Relaxed structures from a DFT study of an O vacancy in amorphous In-Ga-Zn oxide (In:Ga:Zn = 3:2:1)

They can include metastable forms and reference structures, such as a clean host or a free molecule. Learned potentials proposed many of the starting structures, and made any amorphous part.

A periodic cell (Ga24In36O101Zn12, charge +2), relaxed in r2SCAN:
173
Lattice="13.0278 0 0 0 13.0278 0 0 0 13.0278" pbc="T T T"
Ga 0.575 0.307 0.058
Ga 3.037 5.252 0.209
O 7.721 5.97 0.177
In 3.669 0.598 0.255
O 9.006 1.048 0.333
O 7.077 2.875 0.252
O 8.548 10.178 0.357
In 6.126 10.923 0.371
O 9.883 7.91 0.606
O 4.101 3.61 0.817
Ga 10.433 9.869 0.84
O 4.568 6.18 0.85
In 12.972 5.232 1.098
In 7.804 8.2 1.144
O 11.043 11.64 1.077
O 5.742 12.914 1.124
Ga 2.668 10.577 1.166
In 10.615 2.464 1.397
Zn 7.625 4.447 1.425
O 1.881 4.664 1.5
O 0.95 9.935 1.502
In 7.446 1.263 1.755
O 3.319 8.799 1.872
O 0.698 12.979 1.93
O 12.22 3.609 2.013
O 3.31 1.371 2.136
O 9.803 5.511 2.108
Ga 2.959 3.317 2.269
O 6.304 10.044 2.311
O 8.702 2.982 2.358
O 3.626 11.473 2.438
O 12.688 6.828 2.524
In 12.597 11.208 2.489
Ga 4.97 5.85 2.597
In 10.539 7.414 2.648
Zn 1.15 8.32 2.552
O 11.067 9.512 2.616
O 11.164 1.357 3.032
O 6.588 5.02 3.033
Ga 4.748 9.194 2.994
In 4.782 0.093 3.145
O 8.439 8.034 3.076
Ga 1.726 0.819 3.201
O 8.296 12.955 3.212
O 6.112 1.754 3.413
O 5.372 7.452 3.42
O 3.925 4.529 3.501
O 1.844 2.699 3.668
Ga 10.059 0.173 3.827
In 9.15 4.429 3.814
Zn 7.325 11.232 3.761
In 12.55 2.845 3.91
Zn 2.8 11.135 4.211
O 11.24 11.794 4.152
O 0.896 10.942 4.315
In 5.745 3.54 4.424
O 2.947 0.107 4.483
In 7.15 7.285 4.513
O 1.247 7.943 4.458
O 3.957 9.636 4.557
O 0.361 0.973 4.737
O 10.908 3.921 4.704
In 12.809 6.517 4.686
O 5.702 12.014 4.653
O 10.978 7.792 4.761
In 10.515 9.863 4.811
Zn 7.807 1.373 4.916
O 0.446 4.571 4.9
O 8.614 10.692 5.082
O 7.716 3.533 5.197
O 8.745 6.093 5.234
In 2.438 4.279 5.259
O 9.604 0.881 5.454
In 12.746 12.175 5.607
O 4.387 3.679 6.042
O 6.705 8.761 6.02
In 1.081 9.321 5.958
In 2.009 1.087 6.119
O 6.489 1.188 6.298
O 12.217 10.268 6.29
Ga 5.386 12.804 6.292
Ga 11.327 4.343 6.418
O 6.379 6.076 6.437
In 4.657 9.462 6.442
Ga 7.926 4.888 6.545
O 2.654 5.885 6.593
O 11.948 6.078 6.631
In 10.124 7.141 6.646
O 2.712 10.217 6.893
Zn 10.604 1.28 6.993
Zn 4.532 5.774 7.047
O 3.845 0.599 7.132
O 11.995 2.73 7.054
O 1.881 2.913 7.111
O 9.927 9.281 7.101
In 8.056 10.292 7.062
O 0.972 12.695 7.245
O 9.724 4.701 7.271
O 5.235 11.294 7.391
Ga 6.743 7.661 7.623
O 0.79 8.019 7.617
O 4.803 7.75 7.813
Zn 7.227 1.878 7.873
In 3.965 2.805 7.913
Ga 1.488 6.34 7.942
O 7.404 3.909 8.021
O 8.493 7.003 8.025
Zn 11.227 10.434 7.979
In 3.122 11.825 8.146
O 11.169 12.633 8.149
O 9.114 1.65 8.254
Ga 0.296 3.138 8.273
O 7.834 11.873 8.485
O 7.003 9.241 8.633
O 0.678 4.891 8.831
O 4.472 4.796 8.852
In 9.388 3.601 9.036
O 5.704 2.163 9.097
In 0.033 12.746 9.222
Zn 0.502 8.874 9.274
O 2.558 6.918 9.424
In 9.408 12.911 9.391
Ga 4.002 8.128 9.452
O 12.422 10.506 9.476
In 6.073 10.961 9.455
O 11.31 3.818 9.643
O 4.044 9.905 9.647
O 0.213 1.855 9.679
O 3.094 2.083 9.683
O 1.902 12.08 9.75
In 6.391 4.292 9.752
Ga 8.67 7.179 9.879
O 4.566 12.382 10.043
Ga 4.614 1.153 10.192
O 7.062 6.37 10.228
Ga 3.638 5.618 10.31
O 12.652 7.517 10.414
In 12.248 5.471 10.512
O 8.046 3.323 10.62
O 10.036 6.223 10.747
O 9.171 8.736 10.706
O 9.977 1.304 10.93
O 4.545 7.163 11.009
O 9.714 11.593 11.005
In 1.752 2.834 11.065
In 2.968 10.995 11.138
O 1.306 9.575 11.196
In 11.679 2.535 11.277
Ga 12.711 10.535 11.366
O 6.823 10.92 11.421
O 2.799 4.598 11.511
Zn 10.914 7.987 11.487
Ga 8.545 10.254 11.484
O 5.497 4.738 11.594
O 12.721 12.358 11.62
O 0.121 3.951 11.755
O 4.885 1.612 11.94
Zn 0.895 7.723 11.851
Ga 6.347 6.468 11.954
Ga 8.665 2.428 12.078
O 11.589 9.55 12.382
In 10.537 12.817 12.501
O 1.866 1.551 12.647
O 10.076 3.584 12.642
O 11.926 6.193 12.642
Ga 5.395 3.242 12.654
O 6.227 8.17 12.841
O 4.124 10.206 12.786
In 9.846 5.726 12.926
O 2.203 6.993 12.913
O 2.311 12.025 12.923
O 11.958 1.344 13.022
In 4.052 8.08 13.025

A periodic cell (Ga24In36O101Zn12, charge +2), relaxed in HSE06:
173
Lattice="13.0278 0 0 0 13.0278 0 0 0 13.0278" pbc="T T T"
Ga 0.55 0.315 0.048
In 4.08 8.066 -0.001
Ga 3.03 5.257 0.196
O 7.75 5.949 0.179
In 3.638 0.602 0.252
O 8.997 1.055 0.349
O 7.057 2.859 0.257
O 8.575 10.163 0.362
In 6.086 10.946 0.376
O 9.898 7.902 0.613
O 4.079 3.61 0.806
Ga 10.45 9.867 0.831
O 4.559 6.17 0.863
In 7.826 8.206 1.122
O 11.071 11.634 1.055
O 5.741 12.923 1.12
In 12.959 5.26 1.18
Ga 2.683 10.57 1.157
In 10.619 2.475 1.397
Zn 7.607 4.437 1.424
O 1.871 4.68 1.485
O 0.968 9.934 1.521
In 7.447 1.275 1.772
O 3.35 8.807 1.866
O 0.697 12.981 1.913
O 12.22 3.607 2.023
O 3.291 1.383 2.119
O 9.836 5.528 2.136
Ga 2.945 3.334 2.263
O 6.3 10.057 2.292
O 8.707 3.001 2.355
O 3.617 11.497 2.417
In 12.606 11.211 2.472
Ga 4.962 5.849 2.605
O 12.678 6.851 2.567
Zn 1.143 8.346 2.604
O 11.065 9.524 2.612
In 10.525 7.437 2.663
O 11.163 1.381 3.032
O 6.567 5.005 3.031
Ga 4.772 9.183 2.992
In 4.766 0.11 3.122
O 8.419 8.021 3.055
Ga 1.717 0.833 3.187
O 8.307 12.997 3.241
O 6.08 1.766 3.384
O 5.377 7.442 3.435
O 3.913 4.53 3.501
O 1.831 2.71 3.651
Ga 10.08 0.193 3.838
In 9.161 4.434 3.813
Zn 7.329 11.266 3.776
In 12.549 2.863 3.92
O 11.253 11.802 4.137
Zn 2.816 11.137 4.194
O 0.91 10.933 4.301
In 5.739 3.529 4.408
O 2.937 0.119 4.464
In 7.157 7.288 4.508
O 1.225 7.953 4.502
O 3.995 9.652 4.552
O 5.69 12.043 4.627
O 0.366 0.985 4.727
O 10.905 3.92 4.713
In 12.793 6.531 4.713
O 10.955 7.826 4.763
In 10.517 9.89 4.812
O 0.459 4.596 4.883
Zn 7.846 1.382 4.952
O 8.612 10.691 5.094
O 7.708 3.533 5.18
O 8.733 6.09 5.235
In 2.44 4.28 5.252
O 9.646 0.882 5.471
In 12.778 12.172 5.564
O 4.382 3.649 6.024
O 6.717 8.749 6.013
In 1.081 9.331 5.988
In 2.015 1.071 6.11
O 6.518 1.152 6.307
O 12.226 10.289 6.277
Ga 5.385 12.799 6.276
Ga 11.287 4.347 6.433
In 4.671 9.462 6.436
Ga 7.913 4.869 6.544
O 6.389 6.072 6.46
O 2.664 5.861 6.599
O 11.886 6.088 6.609
In 10.095 7.17 6.63
O 2.728 10.225 6.877
Zn 10.616 1.274 7.032
O 3.843 0.579 7.116
O 11.983 2.754 7.07
O 1.89 2.894 7.089
Zn 4.539 5.777 7.063
O 9.933 9.302 7.098
In 8.065 10.29 7.074
O 0.948 12.706 7.22
O 9.688 4.674 7.281
O 5.251 11.288 7.375
Ga 6.754 7.661 7.614
O 0.797 8.007 7.622
O 4.811 7.761 7.803
Zn 7.212 1.863 7.893
In 3.965 2.806 7.905
Ga 1.507 6.333 7.947
O 7.387 3.892 8.023
O 8.509 7.03 8.037
Zn 11.235 10.473 7.966
In 3.156 11.811 8.143
Ga 0.319 3.134 8.249
O 11.168 12.635 8.197
O 9.104 1.627 8.274
O 7.853 11.846 8.516
O 6.986 9.248 8.613
O 0.653 4.893 8.8
O 4.479 4.784 8.858
In 9.365 3.573 9.038
O 5.681 2.157 9.094
In 0.053 12.75 9.207
Zn 0.472 8.846 9.285
O 2.584 6.909 9.41
In 9.408 12.905 9.417
Ga 4.024 8.123 9.45
O 12.423 10.494 9.474
In 6.08 10.956 9.463
O 0.206 1.853 9.648
O 4.05 9.899 9.648
O 3.084 2.08 9.664
O 11.254 3.837 9.68
O 1.91 12.053 9.716
In 6.391 4.282 9.756
Ga 8.679 7.179 9.892
O 4.572 12.378 10.018
Ga 4.596 1.147 10.185
O 7.089 6.342 10.239
Ga 3.65 5.617 10.313
O 12.659 7.489 10.439
In 12.243 5.458 10.527
O 8.028 3.291 10.616
O 9.152 8.75 10.701
O 10.047 6.256 10.786
O 9.969 1.303 10.947
In 1.753 2.829 11.049
O 4.567 7.153 10.993
O 9.693 11.61 11.038
In 2.958 10.979 11.127
O 1.297 9.583 11.202
In 11.669 2.529 11.262
Ga 12.707 10.546 11.355
O 6.809 10.903 11.443
O 2.81 4.587 11.501
Zn 10.904 7.998 11.482
Ga 8.538 10.258 11.501
O 5.511 4.724 11.599
O 12.726 12.362 11.612
O 0.122 3.92 11.693
O 4.847 1.607 11.935
Zn 0.893 7.745 11.877
Ga 6.375 6.438 11.96
Ga 8.659 2.433 12.091
O 11.602 9.545 12.375
In 10.518 12.83 12.518
O 1.849 1.53 12.611
Ga 5.378 3.228 12.657
O 10.063 3.584 12.658
O 11.948 6.145 12.674
O 6.242 8.123 12.847
O 4.125 10.184 12.769
O 2.243 7 12.876
O 2.336 12.011 12.906
O 11.94 1.348 13.012
In 9.87 5.723 12.953

A periodic cell (Ga24In36O101Zn12, charge +2), relaxed in r2SCAN:
173
Lattice="13.0278 0 0 0 13.0278 0 0 0 13.0278" pbc="T T T"
O 2.029 6.961 0.1
In 4.014 7.97 0.056
O 7.093 2.878 0.239
O 7.786 5.952 0.19
In 3.639 0.805 0.323
O 8.988 1.052 0.3
O 8.492 10.122 0.26
In 6.078 10.934 0.31
Ga 2.868 5.278 0.37
O 9.86 7.898 0.627
Ga 10.371 9.771 0.734
O 4.52 5.964 0.889
O 10.93 11.54 0.924
O 4.197 2.925 1.046
O 5.699 12.892 1.114
In 0.003 5.141 1.187
In 7.762 8.202 1.207
Ga 2.728 10.564 1.161
In 10.615 2.417 1.38
Zn 7.675 4.414 1.396
O 1.017 9.864 1.469
O 1.959 4.387 1.661
O 0.387 12.872 1.658
In 7.435 1.273 1.753
O 3.328 8.667 1.923
O 12.309 3.455 1.968
O 9.928 5.485 2.133
O 6.376 10.001 2.223
O 2.994 0.989 2.342
O 8.744 2.963 2.34
In 12.519 11.078 2.279
O 12.792 6.803 2.512
Zn 1.332 8.21 2.49
O 11.086 9.487 2.549
Ga 3.155 3.173 2.564
Ga 5.147 5.827 2.623
O 3.781 11.183 2.562
In 10.583 7.396 2.664
O 6.754 4.981 3.044
Ga 4.771 9.238 2.967
Ga 1.475 0.235 3.051
O 11.128 1.384 3.104
O 8.528 8.104 3.102
O 8.379 12.842 3.059
In 4.823 12.975 3.139
O 6.037 1.713 3.315
O 5.575 7.501 3.254
O 4.12 4.607 3.559
Zn 7.47 11.034 3.587
Ga 10.079 0.102 3.8
In 9.086 4.43 3.82
In 12.497 2.862 3.926
O 1.17 11.579 3.928
O 11.372 11.783 4.084
O 2.779 2.609 4.301
O 0.558 1.086 4.492
In 7.22 7.367 4.541
O 1.226 8.02 4.462
Zn 2.942 10.991 4.483
In 5.818 3.38 4.572
O 0.641 4.532 4.616
In 12.881 6.455 4.64
O 4.104 9.48 4.635
O 6.148 12.125 4.637
O 10.931 4.03 4.687
O 11.095 7.789 4.752
In 10.634 9.852 4.775
Zn 7.605 0.612 4.885
O 3.582 12.831 4.946
O 8.739 10.669 4.989
O 7.759 3.649 5.287
In 2.595 4.416 5.325
O 8.813 6.183 5.253
O 9.494 0.638 5.456
In 12.894 12.246 5.502
In 2.238 1.261 5.881
O 6.772 8.849 6.029
O 6.287 1.348 6.121
Ga 5.136 12.911 6.129
O 4.567 3.916 6.237
In 1.141 9.116 6.154
O 12.43 10.311 6.164
Ga 11.288 4.348 6.44
O 6.445 6.215 6.477
Ga 7.941 4.999 6.569
O 2.678 6.015 6.647
O 12.055 6.033 6.591
In 10.208 7.151 6.639
In 4.72 9.498 6.553
O 2.693 10.335 6.735
Zn 10.536 1.264 6.899
O 11.976 2.712 6.994
O 10.05 9.328 7.016
In 8.142 10.35 6.982
O 1.89 2.99 7.101
Zn 4.609 5.809 7.131
O 1.024 12.906 7.107
O 3.811 0.8 7.307
O 9.751 4.814 7.318
O 5.112 11.428 7.331
Ga 6.807 7.742 7.643
Zn 7.169 2 7.661
O 0.791 7.96 7.799
O 4.843 7.787 7.887
Zn 11.361 10.447 7.894
In 3.94 2.891 7.967
O 7.418 3.993 8.039
O 9.057 1.683 8.146
Ga 1.531 6.28 8.054
O 8.561 7.097 8.051
In 3.051 11.968 8.068
O 11.175 12.621 8.095
Ga 0.335 3.097 8.204
O 7.811 11.942 8.36
O 7.013 9.364 8.575
O 0.706 4.83 8.891
In 9.366 3.588 9.012
O 4.466 4.843 8.963
O 5.739 2.19 9.08
In 0.028 12.78 9.139
In 9.375 12.94 9.305
O 12.471 10.444 9.435
In 6.032 11.06 9.358
O 2.584 6.879 9.519
Ga 4.02 8.108 9.536
Zn 0.684 8.812 9.485
O 0.186 1.861 9.64
O 11.278 3.862 9.632
O 4.027 9.896 9.636
O 3.11 2.176 9.75
O 1.843 12.008 9.691
In 6.374 4.247 9.788
Ga 8.667 7.12 9.903
O 4.509 12.408 10.012
Ga 4.627 1.182 10.167
O 7.046 6.362 10.255
In 12.276 5.473 10.539
Ga 3.654 5.59 10.46
O 12.655 7.498 10.476
O 8.073 3.388 10.633
O 9.134 8.749 10.628
O 10.07 6.255 10.803
O 9.917 1.312 10.853
O 9.658 11.577 10.91
In 1.712 2.883 11.05
O 4.529 7.153 11.107
In 2.99 11.021 11.138
In 11.624 2.552 11.225
Zn 10.888 8.092 11.237
O 1.323 9.556 11.289
Ga 12.731 10.535 11.311
O 6.749 10.917 11.348
Ga 8.465 10.256 11.401
O 12.684 12.352 11.515
O 2.835 4.564 11.697
O 5.495 4.712 11.663
O 0.086 3.945 11.773
O 4.941 1.599 11.904
Ga 6.385 6.416 12.006
Ga 8.649 2.464 12.082
Zn 0.497 7.807 12.287
O 11.721 9.425 12.377
In 10.448 12.808 12.416
O 1.808 1.536 12.571
O 10.09 3.601 12.646
Ga 5.372 3.21 12.716
O 12.057 6.221 12.746
O 4.107 10.1 12.803
Ga 0.502 0.319 12.919
O 11.871 1.327 12.921
O 6.179 8.061 12.93
In 9.928 5.767 12.96
O 2.437 12.05 12.959

A periodic cell (Ga24In36O101Zn12, charge +2), relaxed in HSE06:
173
Lattice="13.0278 0 0 0 13.0278 0 0 0 13.0278" pbc="T T T"
O 2.084 6.96 0.052
In 4.042 7.95 0.064
O 7.073 2.866 0.247
O 7.823 5.93 0.181
In 3.604 0.808 0.318
O 8.978 1.066 0.315
O 8.512 10.109 0.266
In 6.042 10.95 0.315
Ga 2.871 5.266 0.352
O 9.882 7.894 0.631
Ga 10.38 9.785 0.731
O 4.512 5.952 0.901
O 10.937 11.557 0.92
O 4.138 2.949 1.009
O 5.716 12.894 1.117
In 7.788 8.205 1.178
Ga 2.748 10.562 1.156
In 13.021 5.186 1.282
In 10.619 2.44 1.381
Zn 7.657 4.41 1.392
O 1.037 9.886 1.506
O 0.404 12.866 1.637
O 1.947 4.423 1.661
In 7.441 1.286 1.777
O 3.341 8.664 1.927
O 12.313 3.468 1.982
O 9.97 5.506 2.162
O 6.371 9.995 2.205
O 2.994 0.991 2.332
O 8.751 2.987 2.333
In 12.519 11.09 2.263
O 11.077 9.512 2.544
O 3.798 11.19 2.55
Ga 3.144 3.196 2.556
Ga 5.134 5.829 2.632
O 12.794 6.847 2.559
Zn 1.353 8.257 2.554
In 10.572 7.429 2.675
Ga 1.472 0.253 3.038
O 6.738 4.983 3.034
Ga 4.781 9.231 2.97
O 11.134 1.402 3.089
O 8.505 8.086 3.078
O 8.392 12.871 3.082
In 4.828 12.989 3.12
O 5.99 1.748 3.273
O 5.55 7.488 3.301
O 4.115 4.597 3.561
Zn 7.468 11.039 3.577
Ga 10.103 0.122 3.798
In 9.095 4.442 3.816
In 12.495 2.878 3.935
O 1.188 11.601 3.916
O 11.388 11.79 4.075
O 2.701 2.627 4.27
O 0.547 1.091 4.481
In 5.824 3.389 4.548
In 7.22 7.368 4.534
O 1.219 8.042 4.517
Zn 2.968 11.016 4.463
O 0.616 4.569 4.635
O 4.132 9.51 4.638
O 6.145 12.135 4.609
O 10.905 3.988 4.703
In 12.869 6.495 4.672
O 11.071 7.833 4.749
In 10.631 9.886 4.781
Zn 7.652 0.553 4.936
O 3.594 12.859 4.927
O 8.727 10.663 4.996
O 7.749 3.668 5.26
In 2.577 4.405 5.325
O 8.802 6.191 5.255
O 9.546 0.612 5.471
In 12.921 12.245 5.475
In 2.239 1.262 5.864
O 6.782 8.831 6.026
O 6.321 1.306 6.127
Ga 5.139 12.905 6.111
O 4.558 3.877 6.214
In 1.14 9.146 6.193
O 12.435 10.334 6.165
Ga 11.257 4.36 6.443
O 6.453 6.202 6.502
Ga 7.934 4.982 6.568
O 11.981 6.06 6.568
In 10.173 7.186 6.622
In 4.73 9.496 6.552
O 2.692 5.982 6.652
O 2.706 10.342 6.736
Zn 10.548 1.265 6.931
O 11.967 2.739 7.003
O 10.048 9.353 7.013
In 8.14 10.338 6.991
O 1.899 2.978 7.089
Zn 4.619 5.783 7.129
O 1.018 12.918 7.084
O 3.808 0.793 7.287
O 9.717 4.788 7.322
O 5.12 11.423 7.317
Ga 6.811 7.736 7.639
Zn 7.155 1.976 7.684
O 0.817 7.949 7.8
O 4.845 7.793 7.877
Zn 11.355 10.488 7.89
In 3.943 2.876 7.959
O 7.403 3.967 8.036
Ga 1.561 6.274 8.063
O 8.574 7.123 8.063
In 3.072 11.972 8.059
O 11.182 12.627 8.139
O 9.052 1.658 8.164
Ga 0.344 3.099 8.184
O 7.828 11.914 8.382
O 6.992 9.366 8.559
O 0.67 4.841 8.848
In 9.342 3.564 9.007
O 4.477 4.82 8.965
O 5.722 2.18 9.085
In 0.051 12.79 9.129
In 9.376 12.931 9.324
O 12.46 10.432 9.438
In 6.035 11.049 9.367
O 2.613 6.86 9.518
Ga 4.043 8.096 9.537
Zn 0.635 8.805 9.48
O 0.182 1.86 9.611
O 11.228 3.869 9.65
O 3.103 2.164 9.734
O 4.04 9.88 9.655
O 1.848 11.977 9.659
In 6.377 4.233 9.788
Ga 8.684 7.119 9.915
O 4.513 12.4 9.99
Ga 4.614 1.171 10.166
O 7.077 6.332 10.261
In 12.261 5.457 10.532
Ga 3.678 5.58 10.464
O 12.656 7.471 10.494
O 8.058 3.352 10.627
O 9.126 8.749 10.641
O 10.085 6.269 10.832
O 9.912 1.306 10.867
O 9.628 11.595 10.938
In 1.714 2.871 11.035
O 4.554 7.139 11.099
In 2.984 11 11.127
In 11.61 2.546 11.206
Zn 10.887 8.085 11.28
O 1.308 9.561 11.288
Ga 12.723 10.545 11.306
Ga 8.46 10.253 11.414
O 6.739 10.898 11.367
O 12.689 12.361 11.505
O 0.083 3.916 11.697
O 2.843 4.546 11.682
O 5.507 4.694 11.663
O 4.908 1.586 11.907
Ga 6.416 6.385 12.005
Ga 8.643 2.47 12.095
Zn 0.56 7.774 12.24
O 11.698 9.458 12.368
In 10.418 12.821 12.432
O 1.787 1.514 12.542
Ga 5.359 3.192 12.715
O 10.08 3.602 12.655
O 12.084 6.177 12.774
O 4.113 10.067 12.8
Ga 0.454 0.345 12.911
O 11.844 1.339 12.915
O 6.195 8.009 12.942
O 2.495 12.033 12.941
In 9.957 5.759 12.985

A periodic cell (Ga24In36O101Zn12, charge +2), relaxed in r2SCAN:
173
Lattice="13.0278 0 0 0 13.0278 0 0 0 13.0278" pbc="T T T"
O 2.102 6.929 0.11
In 3.995 8.041 0.052
O 7.066 2.877 0.243
O 7.733 5.98 0.183
In 3.584 0.612 0.289
O 8.942 1.027 0.317
O 8.481 10.139 0.31
In 6.088 10.91 0.327
Ga 3.032 5.156 0.414
O 9.88 7.905 0.589
Ga 10.359 9.833 0.779
O 4.572 6.147 0.867
O 4.172 3.54 1.018
O 10.9 11.609 1.025
In 0.014 5.141 1.086
Ga 2.618 10.565 1.095
O 5.65 12.899 1.145
In 7.801 8.165 1.17
In 10.588 2.413 1.366
Zn 7.652 4.427 1.4
O 0.93 9.81 1.373
O 1.902 4.478 1.698
O 0.543 12.836 1.713
In 7.393 1.281 1.77
O 3.357 8.853 1.922
O 12.21 3.544 1.972
O 9.821 5.512 2.106
O 3.046 1.284 2.19
O 6.281 10.149 2.307
In 12.522 11.114 2.329
O 8.711 2.961 2.35
O 3.252 11.673 2.419
Ga 3.066 3.202 2.53
O 12.721 6.776 2.483
Zn 1.184 8.242 2.477
Ga 5.124 5.851 2.583
In 10.583 7.402 2.627
O 11.068 9.496 2.563
O 11.124 1.324 3.013
O 6.716 4.996 3.047
Ga 4.847 9.147 2.978
Ga 1.786 0.014 3.08
O 8.519 8.096 3.084
In 4.728 0.102 3.164
O 5.991 1.811 3.345
O 5.605 7.483 3.279
O 8.265 13.02 3.257
O 4.054 4.731 3.578
Ga 10.053 0.129 3.828
In 9.14 4.425 3.796
Zn 7.331 11.265 3.757
In 12.515 2.777 3.853
O 0.99 11.306 3.969
O 11.272 11.78 4.124
O 2.79 2.684 4.31
O 0.548 1.015 4.419
O 1.201 7.961 4.43
Zn 2.87 10.948 4.438
In 5.72 3.547 4.479
In 7.256 7.336 4.544
In 12.839 6.406 4.6
O 4.097 9.524 4.566
O 5.726 12.021 4.637
O 3.077 12.919 4.601
O 10.94 3.938 4.672
O 0.593 4.483 4.661
O 11.048 7.79 4.744
In 10.553 9.859 4.774
Zn 7.883 1.4 4.958
O 8.66 10.725 5.045
O 7.74 3.529 5.209
O 8.812 6.091 5.233
In 2.569 4.466 5.324
O 9.67 0.867 5.463
In 12.869 12.249 5.465
In 2.142 1.332 5.832
O 6.761 8.811 6.025
In 1.06 9.131 6.077
O 4.583 3.908 6.237
O 12.373 10.325 6.194
Ga 5.356 12.868 6.236
O 6.503 1.224 6.263
Ga 11.314 4.306 6.41
Ga 7.947 4.896 6.546
O 6.476 6.154 6.466
In 4.707 9.479 6.499
O 12.023 6.015 6.563
In 10.198 7.128 6.627
O 2.678 10.304 6.65
O 2.694 6.028 6.66
Zn 10.648 1.263 7.01
O 12.036 2.721 7.036
O 10.021 9.317 7.011
In 8.128 10.333 7.035
O 3.866 0.741 7.082
O 1.925 2.997 7.138
Zn 4.622 5.781 7.135
O 1.006 12.92 7.097
O 9.747 4.727 7.282
O 5.109 11.378 7.375
Ga 6.816 7.706 7.635
O 0.794 7.971 7.757
Zn 7.206 1.902 7.868
In 3.973 2.839 7.944
O 4.854 7.766 7.85
Zn 11.331 10.456 7.893
In 2.98 11.984 7.907
O 7.417 3.935 8.037
O 8.579 7.072 8.044
Ga 1.541 6.302 8.06
O 11.174 12.624 8.142
O 9.115 1.665 8.219
Ga 0.369 3.119 8.242
O 7.792 11.932 8.413
O 7.024 9.322 8.594
O 0.702 4.862 8.901
In 9.384 3.598 9.038
O 4.469 4.821 8.958
O 5.718 2.161 9.14
In 0.036 12.781 9.16
Zn 0.589 8.841 9.417
O 12.444 10.465 9.434
In 6.019 11.018 9.401
In 9.38 12.915 9.356
O 2.602 6.884 9.523
Ga 4.046 8.089 9.508
O 4.065 9.868 9.618
O 1.873 11.985 9.59
O 0.204 1.867 9.666
O 3.091 2.11 9.706
O 11.292 3.845 9.663
In 6.389 4.288 9.783
Ga 8.684 7.149 9.902
O 4.543 12.401 10.104
Ga 4.601 1.17 10.235
O 7.051 6.388 10.243
Ga 3.671 5.585 10.464
O 12.678 7.501 10.507
O 8.051 3.356 10.628
In 12.265 5.468 10.558
O 9.157 8.731 10.69
O 10.053 6.226 10.785
O 9.924 1.304 10.901
O 9.656 11.578 10.956
In 1.739 2.87 11.062
O 4.55 7.167 11.104
In 2.992 11.01 11.05
In 11.651 2.528 11.25
O 1.305 9.563 11.236
Ga 12.7 10.54 11.317
Zn 10.902 8.011 11.443
Ga 8.484 10.239 11.438
O 6.772 10.911 11.375
O 12.682 12.366 11.505
O 5.484 4.74 11.636
O 2.81 4.581 11.678
O 0.101 3.937 11.799
O 4.815 1.647 11.988
Ga 6.339 6.484 11.986
Ga 8.633 2.425 12.076
Zn 0.768 7.769 12.107
O 11.601 9.549 12.365
In 10.458 12.805 12.453
O 1.815 1.529 12.579
O 10.055 3.573 12.64
Ga 5.358 3.25 12.719
O 11.968 6.187 12.702
O 4.084 10.167 12.78
O 2.304 12.007 12.809
In 9.878 5.718 12.941
O 6.197 8.169 12.912
Ga 0.521 0.289 12.961
O 11.891 1.314 12.958
